Relaxed structures: Fd-3m YRh2(111) on Fd-3m LaRh2(111)

1 cell of YRh2(111) on 1 of LaRh2(111), with [01-1] along [10-1]; the film is strained by +1.9% and +1.9% in the plane and −1.6% along its normal. The learned potential PET-MAD placed the film on the substrate, for up to three pairs of terminations. DFT then relaxed up to 6 Å on each side of the interface, with the rest of the substrate held and the rest of the film rigid, and the same atoms of each slab alone.

The interface (6 La, 24 Rh and 6 Y atoms), relaxed in r2SCAN+rVV10:
36
Lattice="5.3938 0 0 -2.6969 4.6712 0 0 0 38.4" pbc="T T F"
Rh 0.007 0.001 6.696
La 0 3.104 6.923
Rh 1.365 0.775 8.734
Rh 4.032 0.78 8.73
Rh 2.696 3.092 8.726
La -0.002 3.107 10.326
Rh 2.698 1.551 10.936
La 2.695 4.665 11.464
Rh 2.697 0 13.138
Rh -1.348 2.336 13.138
Rh 1.348 2.336 13.138
La 5.387 0.006 14.753
Rh -0.005 3.119 15.339
La 2.697 1.56 15.86
Rh 0.001 1.565 17.542
Rh -1.345 3.896 17.54
Rh 1.346 3.895 17.541
La 2.701 1.561 19.121
Rh 0.004 0.003 19.71
Y 0.008 3.116 20.2
Rh 1.346 0.781 21.865
Rh 4.053 0.782 21.865
Rh 2.7 3.126 21.866
Y 0.003 3.121 23.452
Rh 2.703 1.56 23.981
Y 0.006 0.005 24.472
Rh 2.696 0.011 26.101
Rh -1.35 2.346 26.096
Rh 1.347 2.345 26.097
Y -0.002 0.008 27.715
Rh -0.002 3.123 28.289
Y 2.693 1.568 28.594
Rh 0.002 1.537 30.337
Rh -1.369 3.928 30.335
Rh 1.381 3.92 30.329
Y 2.708 1.586 31.692

The strained slab of Fd-3m YRh2(111) alone (12 Rh and 6 Y atoms), relaxed in r2SCAN+rVV10:
18
Lattice="5.3938 0 0 -2.6969 4.6712 0 0 0 25.6" pbc="T T F"
Rh 0.018 0.001 6.858
Y 0.006 3.118 7.284
Rh 1.353 0.796 8.913
Rh 4.045 0.789 8.921
Rh 2.694 3.118 8.913
Y 0.006 3.123 10.52
Rh 2.707 1.562 11.03
Y 0.005 0.009 11.501
Rh -1.345 2.347 13.149
Rh 1.352 2.346 13.149
Rh 2.701 0.013 13.153
Y 0.003 0.01 14.767
Rh 0.003 3.124 15.342
Y 2.698 1.569 15.646
Rh 0.007 1.538 17.389
Rh -1.364 3.929 17.388
Rh 1.387 3.921 17.381
Y 2.713 1.587 18.744

The interface (6 La, 24 Rh and 6 Y atoms), relaxed in r2SCAN+rVV10:
36
Lattice="5.3938 0 0 -2.6969 4.6712 0 0 0 38.4" pbc="T T F"
La 0.008 3.122 6.653
Rh 1.337 0.762 8.098
Rh 4.074 0.768 8.105
Rh 2.703 3.136 8.104
La -0.001 3.112 9.85
Rh 2.698 1.554 10.226
La 2.694 4.67 10.847
Rh 2.697 0 12.486
Rh -1.348 2.336 12.486
Rh 1.348 2.336 12.486
La -0.003 0.005 14.126
Rh -0.005 3.121 14.692
La 2.699 1.56 15.215
Rh 0.002 1.571 16.9
Rh -1.341 3.896 16.902
Rh 1.345 3.896 16.9
La 2.701 1.567 18.485
Rh 0.002 0.009 19.062
Y 0.008 3.122 19.565
Rh 1.344 0.786 21.224
Rh 4.057 0.787 21.225
Rh 2.702 3.136 21.226
Y 0.003 3.128 22.814
Rh 2.702 1.568 23.332
Y 0.007 0.012 23.853
Rh -1.349 2.352 25.447
Rh 1.348 2.351 25.447
Rh 2.697 0.018 25.451
Y 0.002 0.013 27.122
Rh 0.001 3.13 27.573
Y 2.698 1.571 28.062
Rh 0.006 1.581 29.714
Rh -1.334 3.9 29.722
Rh 1.343 3.896 29.718
Y 2.705 1.565 31.271
Rh 0.003 0.022 31.744

The strained slab of Fd-3m YRh2(111) alone (12 Rh and 6 Y atoms), relaxed in r2SCAN+rVV10:
18
Lattice="5.3938 0 0 -2.6969 4.6712 0 0 0 25.6" pbc="T T F"
Y 0.036 3.125 6.856
Rh 1.348 0.786 8.238
Rh 4.072 0.789 8.235
Rh 2.713 3.149 8.239
Y 0.002 3.138 9.931
Rh 2.708 1.576 10.302
Y 0.009 0.02 10.856
Rh 2.705 0.022 12.449
Rh -1.342 2.357 12.445
Rh 1.356 2.356 12.446
Y 0.009 0.018 14.12
Rh 0.009 3.135 14.572
Y 2.705 1.576 15.061
Rh 0.014 1.586 16.713
Rh -1.326 3.905 16.721
Rh 1.351 3.901 16.717
Y 2.713 1.569 18.27
Rh 0.01 0.027 18.742

The interface (6 La, 24 Rh and 6 Y atoms), relaxed in r2SCAN+rVV10:
36
Lattice="5.3938 0 0 -2.6969 4.6712 0 0 0 38.4" pbc="T T F"
La 0.008 3.122 6.758
Rh 1.337 0.762 8.204
Rh 4.074 0.768 8.211
Rh 2.703 3.136 8.21
La -0.001 3.112 9.955
Rh 2.698 1.554 10.331
La 2.694 4.67 10.953
Rh 2.697 0 12.592
Rh -1.348 2.336 12.592
Rh 1.348 2.336 12.592
La 2.655 4.656 14.212
Rh 0.001 3.128 14.803
La 2.636 1.529 15.351
Rh -0.16 1.473 16.911
Rh -1.497 3.812 16.922
Rh 1.195 3.797 17.225
La 2.469 1.416 18.616
Rh 0.29 0.184 19.209
Rh -0.786 2.667 19.296
Y 1.148 3.766 20.572
Rh -0.121 1.455 21.745
Rh -1.501 3.843 21.738
Rh 2.604 1.502 21.872
Y 1.236 3.821 23.576
Rh 1.214 0.697 23.904
Y 3.929 2.265 24.417
Rh 1.217 2.25 26.055
Rh -0.131 4.587 26.055
Rh 2.568 4.586 26.059
Y 3.913 2.25 27.673
Rh 1.216 3.808 28.248
Y 1.217 0.696 28.552
Rh 3.927 0.723 30.294
Rh -0.155 3.011 30.295
Rh 2.598 3.008 30.288
Y 1.24 0.692 31.65
